Relaxed surfaces of NaHf5Ti2Te7Si7 (C2/c)

Miller indices refer to the conventional cell with roughly a = 8.1 Å, b = 23.2 Å, c = 13.1 Å, beta = 119.8°. A slab's termination, or an adsorbate's site, needn't be the most stable one. Unless it was free, the lattice is the bulk crystal's, which may come from another functional.

A (010) slab with H2O added as an adsorbate (H2Hf10Na2OSi14Te14Ti4), relaxed in r2SCAN with the first 36 atoms held:
47
Lattice="8.119 0 0 -1.6117 11.3704 0 0 0 26.2907" pbc="T T F"
Na 1.627 2.843 6.491
Te 0.865 0.394 8.435
Te 4.042 1.998 8.443
Te 7.33 3.687 8.443
Te 2.389 5.291 8.435
Te 5.741 6.883 8.442
Te 4.02 10.172 8.442
Te 0.821 8.528 8.518
Hf 6.511 1.216 9.82
Hf 4.862 4.469 9.82
Hf 3.27 7.717 9.811
Hf 6.491 9.338 9.811
Hf 1.627 2.843 9.871
Ti 0.006 6.096 9.897
Ti 1.636 10.959 9.897
Si 4.855 0.401 11.881
Si 2.435 1.194 11.908
Si 0.007 2.014 11.919
Si 5.686 2.843 11.891
Si 3.246 3.672 11.919
Si 0.818 4.491 11.908
Si 6.517 5.284 11.881
Si 4.049 6.086 11.91
Si 1.629 6.879 11.883
Si -0.798 7.699 11.872
Si 4.88 8.528 11.899
Si 2.44 9.357 11.872
Si 0.012 10.176 11.883
Si 5.712 10.969 11.91
Ti 0.812 0.411 13.894
Ti 2.441 5.274 13.894
Hf 0.821 8.528 13.92
Hf 4.076 2.032 13.98
Hf 7.297 3.653 13.98
Hf 5.705 6.901 13.971
Hf 4.056 10.154 13.971
Te 1.627 2.84 15.28
Te 0.058 6.073 15.348
Te 3.235 7.685 15.349
Te 6.526 9.37 15.344
Te 1.586 10.981 15.34
Te 6.548 1.197 15.353
Te 4.825 4.488 15.35
Na 0.817 8.323 17.445
H 0.735 10.875 17.994
O 0.353 10.24 18.622
H -0.572 10.499 18.675
